Relaxed point defects in K5In4Br9 (I4/mmm)

Each is one defect in a periodic cell, named by the atoms that it adds and removes. Nearby atoms may have rearranged, and its site needn't be the most stable one. Unless it was free, the lattice is the bulk crystal's, which may come from another functional.

One interstitial H atom (Br45HIn20K25, charge +1), loosely relaxed in r2SCAN+rVV10:
91
Lattice="-4.6244 -9.2489 0 -9.2489 4.6244 0 -6.9367 -2.3122 -29.4288" pbc="T T T"
Br -13.9 -0.047 -29.352
Br -13.934 -9.355 -29.273
Br -18.491 -4.641 -29.261
K -6.956 -2.378 -29.314
Br -13.91 -4.688 -29.238
Br -9.36 -4.708 -28.985
In -13.607 -9.497 -26.15
Br -15.604 -7.249 -26.16
Br -11.189 -6.482 -26.155
In -9.344 -4.557 -26.169
Br -11.483 -2.591 -26.17
Br -16.34 -1.542 -26.178
In -13.627 0.01 -26.155
Br -19.832 -6.652 -26.144
In -17.764 -4.678 -26.139
In -14.147 -4.401 -26.142
H -8.411 -3.128 -26.12
Br -9.359 -4.714 -23.295
Br -13.908 -4.691 -22.968
K -6.958 -2.385 -23
Br -9.25 -9.285 -22.926
K -16.214 -7.015 -22.86
K -11.624 -7.038 -22.853
K -11.625 -2.368 -22.85
K -16.217 -2.347 -22.887
Br -13.912 -0.058 -22.869
Br -9.303 -0.1 -22.942
In -9.263 -4.619 -19.66
Br -6.956 -2.331 -19.677
In -9.267 -9.254 -19.599
Br -16.191 -6.915 -19.582
Br -11.584 -6.898 -19.602
In -13.902 -4.617 -19.586
Br -16.223 -2.287 -19.61
Br -11.545 -2.315 -19.587
In -13.879 0.001 -19.592
In -9.265 -0.005 -19.589
Br -9.252 -4.616 -16.535
K -11.561 -6.942 -16.363
K -6.936 -6.942 -16.351
Br -13.876 -4.632 -16.36
K -6.924 -2.304 -16.392
Br -9.241 -9.249 -16.325
K -11.576 -2.302 -16.338
Br -13.883 0 -16.313
Br -9.252 -0.005 -16.343
K -11.562 2.303 -16.303
K -9.248 -4.633 -13.161
K -9.269 -9.241 -13.06
Br -11.575 -6.926 -13.09
Br -6.945 -6.932 -13.062
K -13.883 -4.619 -13.053
Br -11.56 -2.328 -13.06
Br -6.948 -2.319 -13.073
K -13.873 0.001 -13.053
K -9.255 -0.005 -13.063
Br -11.566 2.318 -12.952
Br -9.249 -4.613 -9.887
In -11.566 -6.927 -9.822
In -6.941 -6.925 -9.813
Br -13.883 -4.632 -9.808
Br -4.623 -4.601 -9.827
In -11.567 -2.323 -9.808
In -6.947 -2.309 -9.829
Br -9.265 0.012 -9.836
Br -4.61 0.003 -9.837
In -11.559 2.322 -9.759
K -9.254 -4.643 -6.595
K -4.626 -4.625 -6.573
K -9.271 -0.013 -6.577
K -4.638 0.001 -6.578
Br -11.583 -6.944 -6.505
Br -6.942 -6.946 -6.452
K -13.892 -4.637 -6.511
Br -11.572 -2.333 -6.464
Br -6.946 -2.32 -6.437
Br -11.571 2.309 -6.207
In -6.953 -6.958 -3.292
Br -9.254 -4.615 -3.323
Br -4.629 -4.609 -3.326
In -11.571 -2.318 -3.282
In -6.947 -2.327 -3.307
Br -9.253 0.003 -3.319
Br -4.607 -0.007 -3.332
In -6.944 2.313 -3.304
Br -13.88 -4.635 -3.222
In -2.318 -2.318 -3.191
K -4.692 -4.724 -0.065
K -4.695 -0.064 -0.069
K -9.273 -4.685 -0.039
K -9.275 -0.022 -0.041

One interstitial H atom (Br45HIn20K25, charge -1), relaxed in r2SCAN+rVV10:
91
Lattice="-4.6244 -9.2489 0 -9.2489 4.6244 0 -6.9367 -2.3122 -29.4288" pbc="T T T"
K -11.563 -11.555 -29.419
K -16.162 -6.966 -29.39
K -11.58 -2.274 -29.393
K -11.467 -6.925 -29.29
K -16.275 -2.308 -29.288
H -9.248 -6.93 -27.563
In -9.262 -5.095 -26.51
In -18.48 -4.136 -26.516
Br -16.035 -6.951 -26.197
Br -11.695 -2.31 -26.198
Br -6.933 -2.323 -26.235
In -13.918 -9.448 -26.144
In -13.878 -4.622 -26.122
In -13.818 0.196 -26.141
Br -11.848 -7.044 -26.003
Br -15.897 -2.191 -26
K -16.205 -6.902 -22.977
K -11.539 -2.343 -22.977
K -6.928 -2.31 -23.018
K -11.554 -6.938 -22.838
Br -13.87 -4.624 -22.836
K -16.188 -2.316 -22.839
Br -13.854 -0.005 -22.846
Br -9.267 0.003 -22.846
Br -9.258 -9.231 -22.738
Br -9.239 -4.642 -22.745
Br -16.17 -6.939 -19.703
In -9.245 -4.62 -19.65
Br -11.577 -2.309 -19.704
Br -6.939 -2.313 -19.717
In -13.868 0.016 -19.673
In -9.258 -0.016 -19.669
In -9.252 -9.257 -19.647
Br -11.58 -6.945 -19.619
In -13.873 -4.623 -19.641
Br -16.169 -2.306 -19.619
K -11.552 -6.932 -16.374
K -6.95 -6.943 -16.373
K -11.56 -2.314 -16.435
K -6.931 -2.309 -16.423
K -11.562 2.307 -16.432
Br -13.874 -4.624 -16.297
Br -13.88 -0.005 -16.299
Br -9.245 0.003 -16.298
Br -9.25 -9.254 -16.232
Br -9.245 -4.619 -16.237
Br -11.568 -2.312 -13.155
Br -11.557 2.314 -13.153
Br -11.569 -6.937 -13.08
Br -6.931 -6.931 -13.08
Br -6.935 -2.312 -13.105
K -9.251 -9.245 -13.003
K -13.879 -4.625 -13.037
K -9.25 -4.621 -13.005
K -13.865 0.01 -13.036
K -9.253 -0.008 -13.032
In -11.565 -6.934 -9.789
In -6.934 -6.938 -9.787
Br -13.872 -4.624 -9.769
Br -4.634 -4.625 -9.75
In -11.563 -2.305 -9.836
In -6.937 -2.313 -9.79
In -11.561 2.306 -9.835
Br -9.246 -4.626 -9.746
Br -9.242 0.003 -9.748
Br -4.628 0 -9.744
Br -11.561 -2.313 -6.697
Br -11.561 2.314 -6.694
Br -11.569 -6.935 -6.566
Br -6.93 -6.933 -6.566
Br -6.936 -2.312 -6.569
K -13.879 -4.625 -6.516
K -9.244 -4.628 -6.489
K -4.615 -4.617 -6.474
K -9.251 -0.006 -6.475
K -4.629 0.01 -6.488
Br -13.872 -4.622 -3.256
In -11.551 -2.32 -3.336
In -2.322 -2.298 -3.336
In -6.919 -6.927 -3.216
Br -9.241 -4.631 -3.226
Br -4.621 -4.625 -3.17
In -6.937 -2.31 -3.192
Br -9.252 0.006 -3.169
Br -4.632 0.01 -3.227
In -6.952 2.306 -3.215
Br -11.542 -2.422 -0.297
Br -2.329 -2.192 -0.295
Br -6.894 -6.91 -0.062
Br -6.937 -2.306 -0.052
Br -6.978 2.298 -0.062

One interstitial H atom (Br45HIn20K25, atomic moments summing to 0.6 μB), loosely relaxed in r2SCAN+rVV10:
91
Lattice="-4.6244 -9.2489 0 -9.2489 4.6244 0 -6.9367 -2.3122 -29.4288" pbc="T T T"
Br -13.834 -9.346 -29.381
K -16.15 -7.01 -29.388
K -11.552 -6.998 -29.401
Br -13.87 -4.681 -29.419
Br -18.438 -4.641 -29.413
K -11.592 -2.338 -29.406
K -16.167 -2.304 -29.327
K -16.132 2.265 -29.333
Br -9.288 -4.614 -29.197
Br -10.762 -11.129 -26.165
In -13.625 -9.716 -26.157
Br -15.851 -7.322 -26.158
Br -11.557 -7.06 -26.162
In -13.953 -4.848 -26.155
In -18.039 -4.41 -26.156
Br -11.944 -2.493 -26.165
In -13.716 0.082 -26.152
In -9.503 -4.41 -26.143
H -8.912 -2.602 -26.13
Br -16.379 -1.431 -26.15
Br -9.274 -4.614 -23.035
K -6.874 -2.358 -22.994
K -16.156 -2.297 -22.984
Br -9.179 -9.265 -22.908
K -16.13 -6.998 -22.924
K -11.542 -6.999 -22.919
Br -13.857 -4.675 -22.894
K -11.585 -2.331 -22.916
Br -9.203 -0.095 -22.931
Br -13.837 -0.018 -22.832
In -9.219 -9.265 -19.66
Br -11.547 -6.951 -19.664
In -9.242 -4.635 -19.685
Br -16.179 -2.324 -19.684
Br -11.543 -2.331 -19.65
Br -6.932 -2.332 -19.693
In -9.23 -0.034 -19.659
Br -16.17 -6.953 -19.645
In -13.868 -4.647 -19.643
In -13.861 -0.011 -19.623
K -11.557 -6.94 -16.413
K -6.93 -6.945 -16.404
Br -9.24 -4.625 -16.396
K -11.564 -2.315 -16.391
K -6.916 -2.311 -16.413
K -11.553 2.298 -16.367
Br -9.235 -9.255 -16.327
Br -13.872 -4.634 -16.318
Br -13.871 -0.004 -16.286
Br -9.24 -0.01 -16.341
Br -11.563 -6.937 -13.139
Br -6.937 -6.942 -13.106
K -9.245 -4.634 -13.075
Br -11.553 -2.318 -13.109
Br -6.935 -2.32 -13.126
K -9.255 -9.246 -13.042
K -13.872 -4.625 -13.034
K -13.87 -0.008 -13.019
K -9.241 -0.008 -13.041
Br -11.559 2.31 -13.037
In -11.56 -6.939 -9.802
In -6.936 -6.943 -9.782
Br -13.875 -4.631 -9.765
Br -9.246 -4.627 -9.794
Br -4.624 -4.622 -9.763
In -11.557 -2.317 -9.783
In -6.939 -2.318 -9.792
Br -9.254 -0.001 -9.768
Br -4.614 -0.007 -9.779
In -11.557 2.307 -9.758
Br -11.559 -6.948 -6.582
Br -6.929 -6.951 -6.512
K -13.868 -4.638 -6.49
K -9.239 -4.64 -6.512
K -4.616 -4.637 -6.494
Br -11.553 -2.329 -6.534
Br -6.933 -2.325 -6.542
K -9.245 -0.013 -6.488
K -4.624 -0.008 -6.509
Br -11.555 2.302 -6.379
In -6.928 2.295 -3.261
In -6.923 -6.973 -3.229
Br -13.87 -4.646 -3.204
Br -9.243 -4.646 -3.231
Br -4.621 -4.638 -3.23
In -11.542 -2.327 -3.229
In -6.943 -2.338 -3.24
In -2.309 -2.323 -3.189
Br -9.25 -0.014 -3.199
Br -4.614 -0.024 -3.241
Br -6.914 2.287 -0.051
